Relaxed structures from a DFT study of an O vacancy near the interface of SiO2 on Si(001) (model 2)

They can include metastable forms and reference structures, such as a clean host or a free molecule. Learned potentials proposed many of the starting structures, and made any amorphous part.

A periodic cell (H6O83Si167, charge +2), relaxed in r2SCAN:
256
Lattice="12.1738 0 0 0 12.1738 0 0.0833 -0.0539 29.9199" pbc="T T T"
Si 9.037 6.882 0.098
H 12.137 8.19 0.052
Si 7.002 10.725 0.516
O 7.854 7.886 0.617
Si 4.116 5.253 0.663
Si 0.928 0.391 0.811
O 8.606 5.525 0.878
Si 11.138 7.718 1.025
H 3.548 1.222 1.115
Si 10.061 2.98 1.093
O 3.938 6.809 1.074
Si 4.938 1.748 1.191
Si 0.019 4.064 1.208
O 2.037 11.407 1.152
Si 10.893 11.625 1.242
Si 7.325 8.805 1.884
O 2.995 9.088 1.906
Si 6.151 0.032 2.2
Si 8.735 4.578 2.208
Si 1.14 2.314 2.292
Si 4.755 3.744 2.351
Si 12.051 6.053 2.426
Si 3.563 7.642 2.419
Si 10.976 9.613 2.424
Si 9.921 1.119 2.49
Si 2.511 10.552 2.456
Si 6.748 4.258 3.526
Si 5.614 7.985 3.52
Si 7.929 0.638 3.638
Si 9.023 9.16 3.608
Si 4.363 11.489 3.617
Si 2.975 2.987 3.662
Si 1.789 6.65 3.688
Si 10.279 5.445 3.802
Si 0.611 10.195 3.815
Si 11.654 1.797 3.87
Si 6.149 6.108 4.897
Si 3.693 1.151 4.977
Si 7.321 2.462 4.988
Si 2.412 4.817 5.037
Si 9.65 7.329 5.032
Si 4.954 9.7 5.013
Si 8.495 10.965 5.014
Si 10.988 3.645 5.15
Si 0.049 12.078 5.125
Si 1.234 8.405 5.151
Si 4.301 5.468 6.306
Si 1.905 0.552 6.41
Si 5.504 1.82 6.354
Si 9.125 3.025 6.421
Si 7.867 6.692 6.414
Si 11.503 7.875 6.433
Si 3.107 9.081 6.402
Si 6.715 10.351 6.42
Si 10.341 11.523 6.41
Si 0.633 4.262 6.478
Si 4.906 3.65 7.717
Si 3.698 7.255 7.747
Si 6.11 0.002 7.754
Si 9.756 1.183 7.764
Si 1.274 2.386 7.768
Si 8.53 4.863 7.766
Si 12.174 6.078 7.815
Si 7.296 8.516 7.778
Si 10.956 9.708 7.79
Si 2.495 10.902 7.777
Si 7.942 0.582 9.122
Si 11.607 1.777 9.116
Si 3.09 3.035 9.115
Si 6.706 4.248 9.129
Si 1.847 6.716 9.13
Si 5.47 7.914 9.145
Si 9.121 9.116 9.144
Si 0.641 10.329 9.126
Si 4.303 11.57 9.132
Si 10.337 5.461 9.159
Si 3.691 1.202 10.503
Si 7.318 2.393 10.471
Si 10.983 3.598 10.465
Si 2.473 4.869 10.457
Si 6.134 6.097 10.481
Si 9.761 7.309 10.506
Si 1.251 8.528 10.525
Si 4.887 9.746 10.513
Si 8.552 10.942 10.509
Si 0.047 12.132 10.518
Si 9.146 2.968 11.82
Si 0.629 4.257 11.797
Si 4.293 5.49 11.821
Si 1.885 0.575 11.887
Si 5.513 1.797 11.877
Si 7.929 6.738 11.868
Si 11.57 7.951 11.875
Si 3.056 9.197 11.896
Si 6.716 10.374 11.858
Si 10.397 11.51 11.883
Si 8.546 4.831 13.101
Si 12.167 6.075 13.144
Si 9.749 1.142 13.219
Si 1.282 2.449 13.154
Si 4.942 3.67 13.175
Si 3.732 7.332 13.163
Si 7.391 8.605 13.241
Si 11.017 9.733 13.347
Si 6.066 12.133 13.278
Si 2.458 10.958 13.377
Si 1.832 6.755 14.406
Si 11.627 1.812 14.473
Si 3.115 3.051 14.513
Si 6.767 4.282 14.538
Si 10.309 5.443 14.477
Si 5.547 7.98 14.534
Si 7.909 0.527 14.611
Si 9.173 9.19 14.728
Si 0.631 10.373 14.799
Si 4.308 11.513 14.773
Si 2.618 4.998 15.71
Si 7.445 2.459 15.849
Si 11.013 3.622 15.799
Si 6.409 6.217 15.83
Si 9.454 7.131 15.885
Si 3.709 1.299 15.975
Si 1.217 8.37 15.999
Si 12.177 0.172 16.056
Si 4.91 9.583 16.151
Si 8.522 11.003 16.191
O 7.921 6.663 16.439
Si 0.665 4.496 16.968
Si 4.287 6.041 17.062
Si 11.544 7.306 17.137
Si 5.618 1.997 17.215
Si 9.369 2.646 17.219
Si 10.123 0.315 17.29
Si 3.274 8.225 17.332
Si 1.841 0.937 17.367
O 12.182 5.87 17.598
Si 6.803 9.946 17.585
O 5.402 3.344 18.097
O 6.069 0.832 18.238
H 2.218 11.981 18.252
Si 1.543 3.026 18.548
O 11.414 8.118 18.522
O 9.105 3.425 18.658
Si 4.372 4.412 18.749
O 3.093 8.479 18.942
O 2.982 3.624 19.047
Si 6.046 11.604 19.039
O 9.946 10.183 19.146
O 8.934 7.849 19.444
Si 7.377 8.382 19.41
Si 10.496 11.677 19.448
O 6.373 7.105 19.589
Si 10.327 8.679 19.556
O 4.544 11.374 19.606
O 0.572 2.969 19.833
O 12.07 11.724 19.876
O 4.992 4.929 20.146
Si 8.934 3.201 20.27
O 7.06 11.703 20.297
O 7.908 1.978 20.497
Si 3.042 8.293 20.561
H 7.177 9.228 20.607
O 9.637 0.03 20.715
O 2.349 -0.009 20.799
Si 5.509 6.34 20.754
O 10.37 2.783 20.865
O 1.542 7.882 20.996
O 11.093 8.746 20.962
Si 3.691 11.262 20.976
Si 8.115 0.477 21.066
O 8.361 4.468 21.104
O 4.186 7.245 21.064
Si 11.936 2.745 21.21
O 3.331 9.718 21.242
Si 0.78 12.1 21.198
O 11.728 6.399 21.707
Si 0.093 7.92 21.721
O 0.243 1.323 21.8
O 6.445 5.968 22.04
O 4.587 11.742 22.219
O 12.227 3.87 22.308
O 0.65 10.964 22.309
H 7.913 0.389 22.513
Si 7.488 4.76 22.479
O 6.652 3.399 22.853
Si 11.854 5.318 22.892
O 0.141 8.614 23.194
Si 12.196 10.192 23.566
O 10.495 5.359 23.744
Si 4.573 0.012 23.768
O 4.918 1.582 23.758
O 0.905 5.831 23.788
O 10.67 10.709 23.764
Si 6.059 2.633 24.157
Si 9.117 4.783 24.341
O 3.107 11.889 24.387
O 9.387 3.177 24.57
O 5.679 11.414 24.643
O 8.164 10.59 24.757
O 3.112 5.229 24.933
O 6.217 8.879 24.943
O 0.904 10.512 24.893
O 7.22 1.836 24.977
O 5.513 6.345 24.966
Si 9.678 11.087 24.988
O 5.377 3.753 25.086
O 9.593 0.535 25.151
Si 1.533 5.417 25.194
Si 6.681 10.375 25.339
Si 8.788 1.924 25.401
Si 4.605 5.099 25.475
Si 2.339 10.992 25.483
O 0.852 4.001 25.639
O 8.908 5.482 25.816
Si 5.933 7.609 25.883
O 3.241 9.716 25.901
O 1.254 6.637 26.224
O 10.272 10.218 26.216
O 2.848 2.475 26.402
Si 1.33 2.911 26.742
O 7.256 7.282 26.752
O 0.386 1.571 26.851
O 4.741 7.892 26.934
O 2.118 11.798 26.867
O 8.904 2.271 26.979
H 3.561 2.532 27.047
O 6.639 10.51 26.976
O 4.561 5.142 27.098
Si 8.144 5.997 27.154
Si 3.65 9.007 27.304
O 11.952 8.494 27.496
O 7.175 4.78 27.637
Si 1.037 7.439 27.607
Si 11.089 9.881 27.553
Si 0.864 0.236 27.669
O 11.983 11.201 27.866
O 5.315 2.893 28.042
O 2.347 8.329 27.98
Si 5.653 4.488 28.082
O 1.228 3.669 28.153
O 5.48 0.278 28.254
O 4.374 10.053 28.328
Si 5.794 10.851 28.337
O 9.076 6.483 28.416
O 9.246 0.157 28.483
Si 8.885 1.74 28.486
O 0.864 6.264 28.738
O 9.963 9.785 28.747
Si 5.841 1.678 28.987
O 1.26 0.73 29.17
O 7.434 1.88 29.179
Si 1.298 4.783 29.292
O 9.875 2.622 29.413
O 5.455 5.1 29.561
Si 9.36 11.095 29.558
O 2.84 4.768 29.828

A periodic cell (H6O83Si167, charge +1, net moment 1 μB), relaxed in r2SCAN:
256
Lattice="12.1738 0 0 0 12.1738 0 0.0833 -0.0539 29.9199" pbc="T T T"
H 12.123 8.157 0.049
Si 9.044 6.984 0.238
Si 7.031 10.738 0.619
Si 4.181 5.233 0.658
O 8.667 5.523 0.822
O 7.816 7.884 0.785
Si 0.941 0.402 0.89
Si 10.078 2.988 1.033
O 3.947 6.791 1.03
H 3.477 1.227 1.139
Si 0.07 4.032 1.117
Si 11.169 7.741 1.098
O 2.056 11.401 1.124
Si 4.867 1.738 1.222
Si 10.922 11.627 1.298
O 3.015 9.084 1.848
Si 7.315 8.844 2.034
Si 6.13 0.062 2.241
Si 8.768 4.583 2.178
Si 1.155 2.33 2.321
Si 4.756 3.744 2.366
Si 12.1 6.016 2.387
Si 3.58 7.638 2.39
Si 2.533 10.539 2.44
Si 9.923 1.158 2.468
Si 11.012 9.634 2.484
Si 6.773 4.271 3.503
Si 5.589 8.002 3.54
Si 7.938 0.667 3.635
Si 4.35 11.484 3.628
Si 2.981 3.005 3.693
Si 1.825 6.656 3.661
Si 9.057 9.187 3.655
Si 10.311 5.444 3.767
Si 0.664 10.21 3.826
Si 11.644 1.824 3.873
Si 6.157 6.114 4.886
Si 3.693 1.159 4.981
Si 7.329 2.488 4.982
Si 2.416 4.843 5.046
Si 9.685 7.327 5.029
Si 4.95 9.715 5.037
Si 8.517 11.005 5.025
Si 1.251 8.407 5.149
Si 0.068 12.107 5.117
Si 10.982 3.666 5.153
Si 5.51 1.83 6.344
Si 4.319 5.475 6.301
Si 1.907 0.563 6.417
Si 9.131 3.036 6.425
Si 7.895 6.688 6.388
Si 11.536 7.875 6.428
Si 3.118 9.083 6.405
Si 6.731 10.361 6.408
Si 10.362 11.543 6.406
Si 0.637 4.273 6.476
Si 6.124 0.015 7.738
Si 4.905 3.658 7.714
Si 3.711 7.262 7.744
Si 9.765 1.198 7.76
Si 1.27 2.401 7.764
Si 8.529 4.871 7.767
Si 12.175 6.087 7.818
Si 7.32 8.522 7.754
Si 10.969 9.723 7.771
Si 2.499 10.915 7.769
Si 7.949 0.583 9.112
Si 11.607 1.783 9.117
Si 3.091 3.038 9.108
Si 6.713 4.246 9.123
Si 1.866 6.712 9.121
Si 5.503 7.907 9.12
Si 9.144 9.113 9.12
Si 0.645 10.331 9.113
Si 4.316 11.568 9.111
Si 10.351 5.46 9.154
Si 3.694 1.205 10.479
Si 7.321 2.391 10.465
Si 10.975 3.603 10.468
Si 2.476 4.872 10.455
Si 6.131 6.094 10.474
Si 9.765 7.314 10.496
Si 1.257 8.535 10.504
Si 4.903 9.748 10.47
Si 8.557 10.942 10.484
Si 0.049 12.137 10.505
Si 9.15 2.966 11.816
Si 0.637 4.251 11.788
Si 4.305 5.482 11.814
Si 6.723 10.352 11.83
Si 1.889 0.571 11.864
Si 5.509 1.796 11.856
Si 7.947 6.72 11.851
Si 11.585 7.936 11.863
Si 3.081 9.184 11.851
Si 10.393 11.506 11.86
Si 1.298 2.449 13.137
Si 8.542 4.824 13.108
Si 12.16 6.061 13.138
Si 3.721 7.335 13.137
Si 9.755 1.142 13.2
Si 4.94 3.664 13.177
Si 7.38 8.587 13.214
Si 6.056 12.118 13.235
Si 11.011 9.727 13.315
Si 2.465 10.948 13.322
Si 11.646 1.808 14.445
Si 1.845 6.729 14.386
Si 3.128 3.049 14.514
Si 6.766 4.278 14.536
Si 10.314 5.427 14.483
Si 5.545 7.944 14.511
Si 7.897 0.507 14.551
Si 9.174 9.138 14.689
Si 0.644 10.353 14.742
Si 4.29 11.513 14.731
Si 2.589 4.982 15.729
Si 7.423 2.42 15.808
Si 11.017 3.599 15.8
Si 6.394 6.211 15.841
Si 9.444 7.109 15.889
Si 1.169 8.354 15.945
Si 0.051 0.151 15.996
Si 3.712 1.29 15.972
Si 4.874 9.586 16.077
Si 8.524 10.979 16.096
O 7.904 6.665 16.47
Si 0.653 4.512 16.969
Si 9.38 2.512 17.104
Si 4.266 6.078 17.066
Si 11.51 7.305 17.139
Si 10.156 0.227 17.169
Si 5.62 1.977 17.196
Si 3.206 8.271 17.226
Si 1.846 0.946 17.367
Si 6.75 10.042 17.479
O 12.17 5.882 17.63
O 5.381 3.324 18.123
O 6.065 0.903 18.335
H 2.206 12.005 18.281
Si 1.519 3.054 18.541
O 9.069 3.158 18.61
O 11.325 8.088 18.561
Si 4.334 4.388 18.697
O 2.894 8.655 18.815
Si 6.038 11.63 19.035
O 2.959 3.658 19.165
Si 7.265 8.504 19.24
O 9.855 10.168 19.198
O 6.115 7.297 19.341
Si 10.508 11.645 19.329
O 8.772 7.847 19.357
Si 10.184 8.636 19.533
O 4.553 11.417 19.684
O 0.473 3.005 19.798
O 12.075 11.624 19.826
Si 8.819 3.144 20.186
O 5.193 4.889 20.197
O 7.093 11.671 20.281
Si 2.787 8.409 20.391
Si 5.294 6.608 20.527
H 7.05 9.224 20.518
O 9.693 0.154 20.567
O 7.922 4.454 20.637
O 7.865 1.954 20.718
O 2.31 0.057 20.846
O 3.851 7.212 20.815
O 1.308 8.003 20.876
O 10.243 3.079 20.954
O 10.825 8.628 21.018
Si 3.631 11.284 20.994
Si 8.17 0.397 21.061
Si 0.713 12.114 21.145
Si 11.826 2.788 21.153
O 3.205 9.738 21.19
Si 6.53 4.651 21.399
O 12.226 1.316 21.69
Si 12.105 7.954 21.722
O 6.254 6.215 21.797
O 11.714 6.387 21.841
O 0.093 3.825 22.311
O 0.607 11.016 22.305
O 4.492 11.661 22.308
H 8.065 0.151 22.502
O 6.27 3.606 22.569
Si 11.963 5.261 22.93
O 0.086 8.657 23.185
Si 12.218 10.238 23.581
O 5.186 1.505 23.73
Si 4.671 -0.018 23.821
O 1.097 5.673 23.796
O 10.711 10.765 23.855
Si 6.088 2.798 23.988
O 10.717 5.255 23.988
O 7.541 2.387 24.609
O 3.224 12.063 24.576
O 5.751 11.325 24.665
O 1.023 10.531 24.849
O 8.207 10.455 24.811
O 5.209 3.751 24.942
O 5.194 6.371 24.911
O 6.264 8.776 24.946
Si 9.675 11.053 25.064
O 9.46 0.492 25.201
O 10.05 3.021 25.197
Si 1.399 5.545 25.344
H 2.301 1.736 25.376
O 1.834 2.578 25.429
Si 10.534 4.526 25.4
Si 6.718 10.262 25.394
Si 8.846 1.953 25.502
O 2.904 5.066 25.517
Si 4.531 5.055 25.59
Si 2.362 11.1 25.567
Si 5.944 7.482 25.843
O 0.073 4.332 25.891
O 3.274 9.87 26.076
O 1.048 6.859 26.157
O 10.317 10.232 26.292
O 9.621 5.378 26.401
O 7.359 6.913 26.429
Si 0.856 2.934 26.649
O 1.945 12.074 26.798
O 4.867 7.926 26.977
O 6.653 10.403 27.018
O 12.18 1.633 27.097
O 8.503 2.107 27.057
O 4.896 5.14 27.143
Si 8.356 5.968 27.306
Si 3.745 9.015 27.39
O 11.963 8.539 27.622
Si 1.036 7.495 27.672
Si 11.057 9.891 27.676
Si 0.73 0.304 27.797
O 7.454 4.717 27.799
O 1.487 3.705 27.89
O 2.42 8.28 27.969
O 11.991 11.18 27.982
O 5.566 2.857 28.053
O 5.565 0.237 28.249
Si 5.9 4.431 28.182
Si 5.878 10.813 28.429
O 9.278 0.121 28.527
O 9.022 6.788 28.519
O 4.44 10.019 28.45
Si 8.807 1.668 28.584
O 0.932 6.188 28.634
O 9.918 9.774 28.823
Si 5.861 1.618 29.067
O 1.241 0.801 29.233
Si 1.421 4.71 29.201
O 9.851 2.654 29.323
O 7.447 1.734 29.44
O 5.589 5.072 29.621
O 2.964 4.739 29.694
Si 9.359 11.098 29.672

A periodic cell (H6O83Si167, charge +1, net moment 1 μB), relaxed in r2SCAN:
256
Lattice="12.1738 0 0 0 12.1738 0 0.0833 -0.0539 29.9199" pbc="T T T"
H 12.074 8.173 0.051
Si 9.029 6.98 0.27
Si 7.02 10.76 0.56
Si 4.107 5.259 0.666
O 7.805 7.942 0.728
Si 0.929 0.408 0.822
O 8.575 5.582 0.945
Si 10.026 3.006 1.035
O 3.884 6.813 1.057
Si 11.142 7.76 1.114
O 2.04 11.424 1.146
H 3.487 1.238 1.158
Si 4.874 1.765 1.23
Si 12.168 4.085 1.2
Si 10.904 11.643 1.26
O 2.98 9.103 1.887
Si 7.288 8.872 1.99
Si 6.131 0.069 2.218
Si 8.723 4.578 2.23
Si 1.118 2.339 2.292
Si 4.731 3.77 2.37
Si 3.537 7.654 2.414
Si 9.905 1.161 2.457
Si 12.042 6.056 2.456
Si 10.986 9.662 2.478
Si 2.507 10.566 2.458
Si 6.733 4.271 3.539
Si 5.571 8.01 3.53
Si 7.924 0.669 3.631
Si 9.027 9.2 3.64
Si 4.346 11.499 3.62
Si 2.945 3.014 3.673
Si 1.788 6.671 3.693
Si 10.265 5.45 3.818
Si 0.632 10.226 3.833
Si 11.628 1.816 3.862
Si 6.129 6.128 4.9
Si 3.67 1.171 4.971
Si 7.305 2.479 4.994
Si 2.388 4.842 5.049
Si 9.637 7.347 5.043
Si 4.931 9.723 5.031
Si 8.49 11.007 5.026
Si 0.04 12.114 5.123
Si 10.968 3.654 5.158
Si 1.22 8.427 5.163
Si 5.483 1.829 6.348
Si 4.29 5.478 6.305
Si 1.888 0.568 6.412
Si 9.111 3.034 6.429
Si 7.859 6.702 6.406
Si 11.502 7.885 6.43
Si 3.097 9.093 6.407
Si 6.706 10.363 6.411
Si 10.335 11.545 6.408
Si 0.616 4.271 6.483
Si 6.097 0.015 7.741
Si 4.885 3.659 7.713
Si 3.685 7.269 7.743
Si 9.741 1.196 7.766
Si 1.252 2.401 7.769
Si 8.506 4.874 7.767
Si 12.147 6.089 7.816
Si 7.288 8.531 7.769
Si 10.942 9.728 7.779
Si 2.48 10.923 7.77
Si 7.924 0.583 9.114
Si 11.589 1.78 9.118
Si 3.072 3.038 9.11
Si 6.694 4.245 9.123
Si 1.84 6.713 9.118
Si 5.473 7.91 9.127
Si 9.119 9.116 9.129
Si 0.626 10.332 9.114
Si 4.294 11.569 9.117
Si 10.328 5.461 9.156
Si 3.677 1.205 10.485
Si 7.3 2.39 10.468
Si 10.956 3.6 10.465
Si 2.452 4.873 10.452
Si 6.112 6.093 10.474
Si 9.744 7.314 10.497
Si 1.236 8.533 10.504
Si 4.877 9.749 10.48
Si 8.534 10.943 10.492
Si 0.031 12.137 10.507
Si 9.132 2.96 11.815
Si 0.617 4.247 11.787
Si 4.284 5.478 11.811
Si 6.7 10.353 11.834
Si 1.873 0.571 11.868
Si 5.493 1.792 11.861
Si 7.927 6.717 11.851
Si 11.567 7.933 11.863
Si 3.057 9.181 11.861
Si 10.377 11.503 11.865
Si 1.277 2.446 13.141
Si 8.525 4.82 13.104
Si 12.148 6.058 13.14
Si 3.7 7.328 13.136
Si 9.739 1.137 13.205
Si 4.918 3.658 13.174
Si 7.362 8.584 13.212
Si 6.039 12.118 13.242
Si 10.996 9.725 13.319
Si 2.445 10.947 13.332
Si 11.634 1.795 14.449
Si 1.829 6.721 14.391
Si 3.108 3.044 14.515
Si 6.754 4.263 14.529
Si 10.3 5.414 14.482
Si 5.528 7.943 14.507
Si 7.883 0.5 14.556
Si 9.15 9.145 14.688
Si 4.273 11.512 14.737
Si 0.625 10.353 14.753
Si 2.584 4.979 15.734
Si 7.418 2.415 15.813
Si 11.024 3.591 15.797
Si 6.38 6.199 15.829
Si 9.425 7.107 15.873
Si 1.156 8.348 15.948
Si 12.206 0.149 16.015
Si 3.689 1.289 15.979
Si 4.858 9.576 16.081
Si 8.508 10.975 16.111
O 7.889 6.656 16.45
Si 0.654 4.499 16.992
Si 9.382 2.518 17.111
Si 4.261 6.062 17.087
Si 11.499 7.296 17.138
Si 10.142 0.221 17.197
Si 5.609 1.967 17.194
Si 3.192 8.263 17.25
Si 1.827 0.945 17.388
Si 6.739 10.014 17.485
O 12.151 5.87 17.622
O 5.382 3.316 18.114
O 6.051 0.874 18.307
H 2.193 11.984 18.272
O 11.321 8.092 18.542
Si 1.508 3.049 18.586
O 9.089 3.198 18.595
Si 4.342 4.371 18.722
O 2.909 8.642 18.831
Si 6.021 11.608 19.026
O 2.965 3.641 19.168
O 9.846 10.153 19.184
O 8.777 7.826 19.33
Si 7.267 8.476 19.253
O 6.122 7.271 19.373
Si 10.499 11.626 19.362
Si 10.183 8.623 19.532
O 4.529 11.383 19.639
O 0.48 3.027 19.845
O 12.065 11.614 19.838
Si 8.831 3.137 20.177
O 5.193 4.866 20.194
O 7.081 11.65 20.259
Si 2.791 8.393 20.416
H 7.074 9.215 20.52
O 9.675 0.109 20.6
O 7.862 1.929 20.628
O 7.93 4.439 20.637
Si 5.296 6.574 20.558
O 2.309 0.035 20.823
O 3.856 7.19 20.823
O 10.243 3.036 20.947
O 1.305 7.993 20.859
O 10.829 8.609 21.003
Si 3.638 11.274 20.983
Si 8.144 0.388 21.051
Si 11.829 2.789 21.208
O 3.227 9.723 21.199
Si 0.718 12.096 21.163
Si 6.545 4.6 21.423
O 0.064 1.303 21.696
Si 12.1 7.903 21.712
O 6.246 6.159 21.824
O 11.706 6.343 21.781
O 4.545 11.691 22.243
O 0.632 10.987 22.307
O 12.225 3.82 22.37
H 8 0.184 22.492
O 6.28 3.495 22.524
Si 11.929 5.283 22.97
O 0.074 8.623 23.161
Si 12.213 10.197 23.571
O 4.981 1.568 23.72
Si 4.608 -0.001 23.783
O 1.055 5.794 23.756
O 10.706 10.742 23.802
Si 6.085 2.699 23.967
O 10.654 5.349 23.951
O 3.162 11.901 24.447
O 7.449 2.036 24.542
O 5.75 11.431 24.633
Si 9.455 4.716 24.818
O 8.202 10.564 24.773
O 9.781 3.12 24.947
O 5.554 6.375 24.921
O 0.985 10.457 24.864
O 5.499 3.78 24.985
O 3.204 5.196 24.968
O 6.263 8.884 24.955
Si 9.708 11.055 25.038
O 9.597 0.495 25.231
Si 1.623 5.396 25.201
Si 8.827 1.902 25.424
Si 6.719 10.376 25.365
Si 4.715 5.1 25.459
Si 2.395 10.953 25.508
O 0.936 3.975 25.615
Si 6.032 7.589 25.876
O 3.326 9.688 25.901
O 1.296 6.616 26.212
O 10.307 10.153 26.231
O 9.373 5.453 26.271
O 2.911 2.478 26.485
O 7.404 7.205 26.638
O 0.449 1.544 26.82
Si 1.372 2.9 26.759
O 2.142 11.739 26.892
O 8.524 2.125 26.995
O 4.874 7.883 26.965
O 6.666 10.53 26.992
H 3.605 2.578 27.145
O 4.726 5.123 27.072
Si 8.289 6.041 27.329
Si 3.74 8.975 27.31
O 12.022 8.496 27.506
Si 1.092 7.423 27.607
Si 11.122 9.86 27.587
Si 0.894 0.22 27.679
O 7.299 4.822 27.758
O 2.431 8.28 27.95
O 11.993 11.203 27.854
O 5.441 2.902 28.068
O 1.183 3.676 28.145
Si 5.762 4.497 28.134
O 5.476 0.283 28.264
O 4.419 10.037 28.338
Si 5.827 10.861 28.376
O 9.264 0.14 28.492
Si 8.796 1.692 28.524
O 9.086 6.674 28.58
O 0.903 6.265 28.738
O 9.993 9.779 28.77
Si 5.826 1.66 29.055
O 1.27 0.738 29.169
O 9.812 2.66 29.336
Si 1.305 4.776 29.303
O 7.417 1.774 29.356
O 5.468 5.128 29.581
Si 9.384 11.09 29.591
O 2.868 4.732 29.776
